Relaxed structures: amorphous Ge21Sb10Te36Se33

A learned potential made each cell by melting and quenching, and DFT then relaxed it at 0 K.

A cell of the glass, with its volume free (21 Ge, 10 Sb, 33 Se and 36 Te atoms), relaxed in r2SCAN+rVV10:
100
Lattice="14.8884 0 0 0 14.8884 0 0 0 14.8884" pbc="T T T"
Se 0.39 1.92 0.246
Te 5.673 10.448 0.235
Se 9.477 10.623 0.299
Te 2.838 13.721 0.39
Se 7.465 4.066 0.504
Te 4.947 6.236 0.593
Te 14.555 7.916 0.625
Sb 2.504 4.662 0.983
Se 13.762 12.029 1.085
Te 8.17 1.724 1.218
Se 12.032 2.432 1.512
Ge 11.791 4.798 1.506
Ge 2.012 1.03 1.711
Ge 7.73 9.811 1.726
Te 3.583 8.407 1.761
Se 3.779 2.556 2.091
Se 7.964 7.5 2.127
Te 14.171 5.674 2.235
Ge 14.113 9.966 2.297
Te 5.793 14.203 2.345
Te 10.18 13.84 2.73
Se 10.102 5.006 3.146
Te 11.685 9.669 3.199
Sb 10.119 2.404 3.303
Te 2.756 6.296 3.377
Se 0.941 0.265 3.702
Ge 7.824 13.341 3.713
Te 4.197 12.548 3.893
Te 1.143 10.226 4.104
Te 7.788 10.763 4.127
Ge 11.358 12.02 4.295
Te 6.851 4.608 4.408
Sb 7.932 7.203 4.803
Se 13.197 2.479 5.232
Te 13.294 6.658 5.151
Se 13.328 13.05 5.193
Se 1.805 3.891 5.277
Ge 1.996 1.501 5.447
Se 4.39 1.44 5.47
Se 5.678 8.407 5.462
Ge 14.419 4.392 5.893
Ge 4.99 14.028 5.869
Se 7.383 14.238 5.9
Se 10.277 11.512 6.374
Te 14.686 10.313 6.509
Se 2.25 6.834 6.689
Te 10.357 0.304 6.78
Se 10.179 3.94 6.988
Te 5.831 4.536 6.955
Ge 4.642 6.864 6.952
Ge 11.883 13.155 7.125
Se 3.405 10.437 7.255
Sb 12.1 2.3 7.593
Te 0.928 0.608 7.703
Ge 1.661 8.896 7.704
Te 12.627 7.391 7.862
Se 4.379 13.558 8.077
Se 7.001 10.774 8.244
Se 14.344 4.609 8.282
Ge 10.672 5.649 8.509
Te 8.591 7.176 8.585
Ge 4.411 1.127 8.654
Ge 10.474 9.123 8.655
Te 7.119 1.61 8.83
Ge 4.943 9.803 8.94
Ge 0.98 2.888 8.974
Se 13.011 12.793 9.153
Se 4.978 7.463 9.259
Te 3.32 3.939 9.432
Se 9.229 13.785 9.929
Se 1.269 8.272 10
Sb 6.515 12.338 10.316
Te 6.703 3.675 10.633
Sb 10.897 11.727 10.58
Te 11.168 1.933 10.671
Te 11.496 4.735 10.859
Se 4.34 10.851 10.948
Sb 0.583 10.579 10.95
Se 4.217 0.25 11.086
Te 11.184 8.048 11.073
Te 0.058 2.81 11.482
Se 8.033 10.493 11.558
Ge 2.226 4.405 11.788
Te 12.991 9.81 12.237
Ge 9.275 14.156 12.283
Sb 5.65 1.82 12.52
Te 14.468 13.829 12.532
Se 9.668 1.544 12.779
Te 5.151 6.8 12.755
Se 11.079 12.789 12.945
Sb 1.72 0.824 13.037
Te 1.628 6.558 13.003
Te 7.898 7.213 13.076
Sb 9.042 4.666 13.314
Se 3.622 3.254 13.418
Te 1.691 10.195 13.576
Se 7.323 13.666 13.565
Ge 7.72 11.301 13.743
Te 11.337 6.162 14.269
Ge 0.643 12.446 14.427

A cell of the glass, with its volume free (21 Ge, 10 Sb, 33 Se and 36 Te atoms), relaxed in r2SCAN+rVV10:
100
Lattice="14.7797 0 0 0 14.7797 0 0 0 14.7797" pbc="T T T"
Te 11.78 10.123 0.09
Sb 2.99 11.552 0.216
Te 10.378 7.374 0.336
Ge 1.315 2.668 0.457
Se 1.303 0.078 0.581
Se 9.134 12.904 0.729
Te 5.223 14.481 0.725
Se 3.193 5.673 0.797
Se 0.117 7.481 0.782
Te 7.253 1.618 1.147
Te 8.991 4.746 1.053
Se 0.55 11.359 1.124
Sb 5.794 4.883 1.15
Ge 3.921 7.839 1.36
Se 6.281 7.43 1.468
Ge 13.715 0.178 1.707
Te 13.552 2.969 1.899
Te 6.331 10.697 2.001
Ge 8.646 14.56 2.377
Te 3.164 2.62 2.679
Ge 11.935 9.943 2.736
Ge 2.262 0.181 2.826
Ge 5.534 13.022 2.847
Te 9.919 8.458 3.231
Ge 12.843 6.688 3.429
Se 11.944 12.223 3.35
Se 10.489 0.745 3.483
Se 3.232 8.683 3.498
Te 10.05 4.88 3.645
Se 13.929 8.987 3.619
Te 0.727 5.807 3.932
Se 3.367 13.069 3.852
Se 0.148 14.746 3.966
Ge 5.454 9.42 4.134
Sb 0.443 2.885 4.168
Se 7.361 13.72 4.209
Te 6.621 2.689 4.354
Ge 9.245 2.571 4.468
Te 7.018 7.327 4.719
Ge 12.73 11.912 5.58
Sb 8.53 10.793 5.662
Se 12.023 6.531 5.904
Te 0.491 11.51 5.959
Te 5.701 11.105 6.165
Te 13.301 2.539 6.401
Te 2.552 1.328 6.567
Se 12.243 13.969 6.594
Te 3.856 3.81 6.74
Te 1.043 5.991 6.706
Se 8.362 8.337 6.718
Se 11.528 10.214 6.707
Sb 13.594 8.552 6.757
Te 9.731 3.105 6.989
Te 4.458 7.432 7
Te 6.547 3.15 7.137
Ge 13.438 4.961 7.142
Te 9.803 13.298 7.51
Sb 4.645 14.56 7.593
Sb 0.597 13.508 7.983
Ge 10.269 0.971 8.546
Se 3.05 12.692 8.462
Te 2.258 8.331 8.567
Sb 6.191 9.054 8.6
Se 7.307 12.938 9.117
Te 12.828 7.963 9.484
Te 12.747 5.176 9.603
Se 14.321 11.754 9.628
Te 12.753 1.335 9.663
Se 1.622 2.921 9.718
Se 9.615 9.884 9.815
Se 4.913 1.014 9.918
Se 4.563 5.191 10.047
Se 7.398 6.909 10.232
Se 8.835 1.78 10.298
Ge 7.082 0.215 10.396
Te 3.988 9.43 10.457
Ge 8.348 11.614 10.867
Ge 2.785 4.254 11.285
Ge 9.066 8.202 11.47
Sb 1.372 1.13 11.57
Te 1.552 6.481 11.806
Ge 0.155 12.075 11.897
Se 10.203 12.641 11.936
Sb 5.38 6.764 11.957
Se 6.521 10.779 12.122
Ge 12.652 0.698 12.229
Te 11.031 6.797 12.315
Se 14.636 9.72 12.287
Te 2.672 12.618 12.365
Se 6.911 14.512 12.698
Se 14.291 2.335 12.989
Te 3.493 2.396 13.031
Se 13.364 13.367 13.23
Te 6.599 4.428 13.255
Ge 9.172 14.162 13.442
Te 14.392 5.877 13.643
Te 8.006 9.221 13.608
Te 10.699 1.457 13.804
Se 3.356 9.125 14.191
Ge 14.335 9.626 14.628

A cell of the glass, with its volume free (21 Ge, 10 Sb, 33 Se and 36 Te atoms), relaxed in r2SCAN+rVV10:
100
Lattice="14.78 0 0 0 14.78 0 0 0 14.78" pbc="T T T"
Te 7.873 1.807 0.115
Te 1.49 12.149 0.086
Ge 11.312 11.468 0.154
Te 3.078 8.584 0.521
Sb 0.923 2.389 0.823
Sb 14.325 6.657 0.987
Se 9.106 10.94 0.952
Se 12.452 0.577 1.6
Se 9.216 5.604 1.714
Se 12.209 8.114 1.727
Ge 7.213 7.936 1.821
Ge 10.925 2.504 1.92
Se 5.674 10.082 1.862
Te 5.99 4.378 2.138
Se 12.562 11.698 2.17
Se 2.841 2.94 2.511
Te 8.886 14.125 2.684
Se 3.631 14.164 2.873
Te 13.177 4.036 2.985
Te 1.847 6.951 2.953
Sb 10.832 6.672 3.43
Se 1.277 11.043 3.491
Sb 11.615 13.785 3.455
Te 5.456 6.455 3.849
Te 9.123 8.908 3.999
Ge 5.019 10.669 4.051
Ge 2.769 1.246 4.152
Ge 3.172 12.289 4.234
Se 0.486 0.643 4.432
Se 9.24 3.438 4.556
Ge 1.899 9.005 4.553
Sb 7.01 14.259 4.836
Ge 13.88 6.088 4.917
Ge 14.169 2.678 4.998
Te 6.446 2.928 5.386
Te 7.075 11.414 5.42
Se 4.065 9.037 5.538
Te 7.713 7.126 5.56
Se 0.729 4.425 5.95
Se 13.924 12.6 6.019
Se 0.292 8.598 6.272
Te 3.894 1.873 6.403
Ge 10.531 3.477 6.452
Se 10.3 11.632 6.542
Te 12.395 1.656 6.605
Se 3.224 12.849 6.552
Te 11.772 5.794 6.918
Se 8.352 14.462 7.049
Ge 7.477 1.834 7.534
Se 3.381 6.469 7.686
Ge 12.287 12.098 7.658
Sb 0.985 12.728 7.833
Te 6.775 9.582 8.061
Ge 1.562 7.885 8.175
Ge 10.204 9.728 8.215
Se 0.801 0.547 8.319
Se 9.301 3.055 8.47
Sb 13.838 4.529 8.541
Se 12.717 10.107 8.818
Te 8.865 6.452 9.329
Te 5.646 1.895 9.415
Se 14.566 6.9 9.372
Se 2.025 9.856 9.405
Te 11.708 14.072 9.366
Te 5.991 4.644 9.705
Te 5.708 11.573 9.733
Ge 3.441 5.214 9.75
Ge 14.128 0.056 10.132
Se 6.858 7.83 10.102
Ge 4.221 9.254 10.341
Te 1.584 3.383 10.499
Se 9.576 10.755 10.591
Te 11.983 4.765 10.854
Te 10.996 7.417 10.855
Se 0.29 13.042 11.433
Te 7.985 14.32 11.354
Sb 11.947 11.68 11.5
Se 3.13 6.722 11.602
Se 3.89 13.699 11.592
Te 13.622 1.98 11.765
Ge 7.605 11.672 11.894
Ge 1.338 5.29 12.305
Te 13.846 6.64 12.665
Ge 5.815 14.677 12.731
Te 7.953 5.63 12.943
Te 9.918 1.902 13.044
Te 4.433 9.898 13.071
Te 5.573 2.393 13.459
Se 12.187 9.778 13.529
Se 11.239 13.323 13.466
Ge 3.766 12.393 13.604
Sb 14.747 14.309 13.705
Se 2.166 0.969 13.827
Te 0.512 8.904 14.155
Te 8.428 8.993 14.192
Te 11.719 3.648 14.337
Sb 10.248 6.681 14.331
Te 2.17 4.769 14.711
Te 5.859 6.093 14.72
Se 5.736 13.268 14.666

A cell of the glass, with its volume free (21 Ge, 10 Sb, 33 Se and 36 Te atoms), relaxed in r2SCAN+rVV10:
100
Lattice="14.8983 0 0 0 14.8983 0 0 0 14.8983" pbc="T T T"
Ge 7.165 0.646 0.327
Se 8.383 8.854 0.265
Te 14.661 13.998 0.255
Te 11.917 14.296 0.629
Se 14.678 2.716 1.075
Se 5.161 11.158 1.226
Te 13.855 6.606 1.415
Se 4.942 7.192 1.41
Se 5.511 1.963 1.457
Ge 11.437 5.539 1.529
Sb 2.345 7.362 1.596
Te 8.644 13.919 1.766
Se 11.025 3.259 2.282
Ge 0.351 4.579 2.467
Ge 9.151 8.836 2.491
Ge 5.201 9.27 2.608
Sb 12.947 10.892 2.618
Ge 0.359 14.439 2.732
Se 2.623 4.938 2.807
Se 2.182 1.105 2.865
Ge 13.178 2.44 2.929
Se 9.971 6.645 3.075
Te 10.275 11.017 3.394
Ge 5.968 1.405 3.749
Se 1.529 12.595 3.746
Se 13.298 0.273 3.948
Se 8.326 1.752 3.911
Te 13.61 8.481 4.028
Te 2.985 9.132 4.055
Se 5.415 13.983 4.087
Te 7.177 9.001 4.257
Ge 3.076 14.332 4.324
Se 14.259 3.871 4.499
Te 5.092 3.165 5.427
Sb 4.094 6.813 5.379
Se 8.018 5.216 5.659
Ge 8.756 2.965 5.942
Sb 2.347 2.545 5.995
Te 11.973 5.521 6.127
Se 13.447 10.08 6.112
Se 8.599 13.333 6.125
Te 11.349 2.721 6.239
Se 9.704 8.611 6.341
Te 1.51 6.238 6.435
Te 5.084 11.159 6.488
Se 2.708 0.035 6.593
Te 10.794 14.424 6.7
Ge 9.686 6.297 7.02
Se 5.112 8.111 7.425
Ge 11.685 9.272 7.486
Te 0.778 12.307 7.715
Se 7.813 1.996 7.888
Ge 3.293 11.626 8.29
Sb 7.044 13.509 8.268
Se 2.551 2.862 8.581
Ge 2.615 5.242 8.555
Te 5.157 5.731 8.57
Se 11.342 11.315 8.656
Sb 10.104 1.251 8.928
Te 7.07 10.733 8.914
Te 12.825 7.477 9.07
Se 13.773 3.764 9.266
Te 2.625 9.296 9.288
Se 13.386 14.813 9.316
Te 8.87 6.719 9.447
Se 4.059 13.48 9.678
Ge 0.915 14.362 9.727
Sb 0.113 10.432 9.807
Te 8.685 14.23 10.433
Te 9.759 4.375 10.547
Se 1.365 5.821 10.496
Ge 13.777 1.83 10.621
Ge 10.898 10.693 10.898
Sb 12.432 4.793 11.28
Te 8.385 10.515 11.478
Te 12.04 8.434 11.584
Te 0.711 12.438 11.801
Ge 3.334 12.687 11.807
Ge 3.041 2.033 11.866
Te 6.638 2.575 11.916
Sb 3.046 7.199 11.94
Se 11.945 12.596 11.934
Se 0.655 1.262 12.136
Se 12.077 2.346 12.206
Se 4.855 10.979 12.167
Te 7.176 6.975 12.369
Te 0.75 8.676 12.902
Te 5.422 4.82 12.981
Se 6.146 14.028 13.62
Te 3.613 14.68 13.569
Te 8.63 2.246 13.771
Te 1.707 5.601 13.964
Se 10.72 5.856 14.201
Ge 4.727 9.565 14.192
Ge 11.256 12.185 14.173
Te 3.017 3.175 14.357
Te 8.607 12.258 14.361
Sb 8.208 6.262 14.883
Te 12.548 9.992 14.87
Te 2.138 10.103 14.871

A cell of the glass, with its volume free (21 Ge, 10 Sb, 33 Se and 36 Te atoms), relaxed in r2SCAN+rVV10:
100
Lattice="14.7505 0 0 0 14.7505 0 0 0 14.7505" pbc="T T T"
Se 5.026 6.869 0.224
Ge 4.351 0.791 0.261
Te 14.015 7.886 0.338
Te 14.669 0.864 0.576
Te 10.387 1.001 0.823
Se 4.469 2.98 1.226
Ge 5.192 11.88 1.26
Te 11.358 3.492 1.496
Ge 7.679 11.555 1.598
Se 7.9 9.191 1.674
Sb 12.66 13.978 1.653
Se 0.255 11.797 1.802
Se 11.418 10.539 1.893
Se 12.549 6.59 2.032
Ge 13.642 9.806 2.09
Te 3.625 13.823 2.065
Se 4.233 10.049 2.514
Te 5.494 6.262 2.728
Se 7.448 3.216 3.065
Ge 6.152 8.735 3.189
Sb 8.192 0.656 3.312
Sb 1.111 3.283 3.25
Se 1.571 5.925 3.393
Se 8.753 12.339 3.544
Te 14.166 0.272 3.805
Ge 9.616 3.647 3.795
Ge 14.128 6.677 3.869
Ge 10.372 10.365 4.149
Se 14.183 9.021 4.325
Te 13.426 3.066 4.646
Te 9.559 6.132 4.558
Se 10.088 1.594 4.907
Sb 4.892 2.304 4.857
Te 12.204 12.128 5.199
Te 6.169 14.571 5.31
Se 7.121 9.189 5.383
Te 2.252 1.95 5.561
Se 5.229 5.83 5.592
Te 3.913 11.211 5.74
Se 13.317 5.629 5.789
Sb 1.114 11.613 5.822
Sb 2.895 7.863 6.296
Ge 6.342 7.46 6.844
Se 1.993 5.468 7.088
Ge 9.926 6.312 7.152
Te 6.003 3.291 7.292
Se 12.106 0.135 7.583
Te 11.115 8.633 7.554
Te 0.582 9.281 7.596
Ge 11.487 12.6 7.611
Se 9.137 12.304 7.797
Te 0.811 13.557 7.783
Te 3.474 14.353 8.137
Te 6.443 0.652 8.329
Te 4.582 11.862 8.349
Te 11.231 4.425 8.372
Se 7.881 6.476 8.389
Te 4.562 8.338 8.545
Sb 8.824 9.893 8.694
Ge 0.049 6.162 8.765
Te 14.446 3.421 8.899
Te 9.279 2.317 8.959
Sb 3.622 5.024 9.066
Se 12.844 11.315 9.132
Te 2.262 2.551 9.639
Sb 11.853 1.109 9.985
Te 1.483 10.168 10.083
Se 5.45 1.502 10.727
Te 12.673 7.311 10.785
Te 1.768 6.387 10.946
Se 7.468 13.079 10.919
Te 0.118 14.472 10.946
Ge 12.918 12.687 11.109
Se 10.823 13.803 11.217
Te 9.936 10.058 11.312
Te 8.191 2.837 11.49
Ge 0.121 8.55 11.781
Ge 0.549 4.111 12.047
Ge 5.767 14.277 12.021
Se 10.627 3.735 12.111
Te 8.101 6.912 12.073
Se 4.788 4.473 12.241
Se 3.765 13.006 12.166
Ge 7.962 11.316 12.466
Te 13.652 1.421 12.793
Se 6.144 9.829 12.767
Te 13.128 5.553 12.901
Se 13.224 11.219 13.016
Se 2.931 1.339 13.186
Ge 6.422 5.586 13.573
Te 2.339 9.825 13.64
Ge 4.501 11.307 13.679
Ge 3.326 3.591 13.966
Sb 0.716 12.205 13.993
Se 6.488 0.032 14.245
Ge 9.882 4.538 14.221
Te 9.758 7.136 14.24
Se 1.407 4.79 14.393
Se 9.008 12.196 14.445
Se 7.649 3.701 14.468

A cell of the glass, with its volume free (21 Ge, 10 Sb, 33 Se and 36 Te atoms), relaxed in r2SCAN+rVV10:
100
Lattice="14.8792 0 0 0 14.8792 0 0 0 14.8792" pbc="T T T"
Te 5.413 0.353 0.158
Sb 11.742 3.701 0.163
Se 0.227 10.459 0.42
Se 5.183 12.707 0.381
Te 10.075 7.445 0.497
Se 2.691 2.878 0.724
Ge 0.143 12.735 1.202
Se 8.861 13.589 1.186
Te 12.557 13.635 1.308
Sb 2.91 0.46 1.618
Sb 0.233 3.199 1.586
Ge 5.24 9.272 1.571
Se 11.096 1.786 1.8
Se 5.035 6.911 1.847
Ge 7 12.332 1.903
Se 7.469 10.006 2.095
Te 12.902 6.35 2.626
Ge 14.796 9.971 2.72
Sb 8.804 2.183 2.919
Se 3.899 10.727 2.93
Se 0.203 1.137 3.129
Se 1.262 8.095 3.203
Te 12.326 9.446 3.338
Te 1.746 4.989 3.774
Te 0.644 12.247 3.813
Se 6.328 13.484 3.895
Te 9.357 4.572 4.354
Se 9.606 11.548 4.439
Sb 12.232 12.148 4.42
Ge 2.938 9.212 4.489
Se 9.91 0.451 4.613
Se 5.196 4.073 4.704
Ge 14.253 5.863 4.713
Te 4.149 1.723 4.915
Ge 8.411 13.511 5.019
Sb 1.37 2.333 5.406
Ge 3.478 5.367 5.707
Te 4.731 7.68 5.684
Se 13.368 4.222 6.256
Se 0.048 7.492 6.323
Te 2.16 10.78 6.438
Sb 10.389 3.099 6.519
Ge 11.703 8.433 6.571
Te 1.067 14.528 6.673
Te 12.812 10.906 7.054
Te 7.688 2.352 7.191
Te 9.072 9.542 7.152
Te 13.314 0.049 7.492
Te 4.815 13.79 7.48
Te 7.645 13.212 7.574
Te 2.461 4.222 7.79
Ge 10.351 11.883 7.81
Sb 14.544 5.641 8.173
Ge 6.62 6.791 8.17
Se 10.189 4.881 8.427
Te 2.559 8.792 8.42
Ge 7.791 4.582 8.734
Te 4.817 1.267 8.808
Se 10.551 0.601 9.207
Te 12.081 7.455 9.156
Ge 8.072 0.561 9.281
Se 0.847 12.073 9.491
Te 8.203 8.454 9.582
Te 1.595 0.985 9.759
Se 4.843 6.54 9.816
Ge 13.897 0.746 9.983
Ge 0.711 9.741 10.018
Te 4.899 10.85 10.151
Se 10.334 11.622 10.247
Se 13.219 9.466 10.268
Te 13.006 3.188 10.469
Se 7.12 3.597 10.867
Se 1.582 5.92 10.911
Te 2.874 12.645 10.933
Ge 10.899 13.832 10.879
Te 6.657 12.853 11.273
Te 5.092 0.314 11.559
Ge 5.929 5.527 11.637
Se 13.142 14.094 11.652
Se 10.342 5.311 11.888
Se 1.568 9.557 12.242
Te 2.221 1.933 12.261
Sb 0.073 4.148 12.316
Se 7.213 7.221 12.705
Ge 0.821 7.333 12.665
Se 9.459 14.423 12.706
Sb 10.137 2.878 12.787
Te 13.234 6.571 12.879
Te 10.503 8.951 13.092
Te 8.158 10.526 13.068
Se 4.396 4.92 13.336
Ge 8.885 5.863 13.682
Te 4.468 9.455 13.966
Ge 9.58 12.46 14.083
Se 13.785 2.171 14.417
Te 1.417 14.195 14.362
Se 8.245 3.737 14.522
Te 11.934 11.449 14.509
Ge 3.961 6.954 14.567
Se 1.604 6.647 14.823
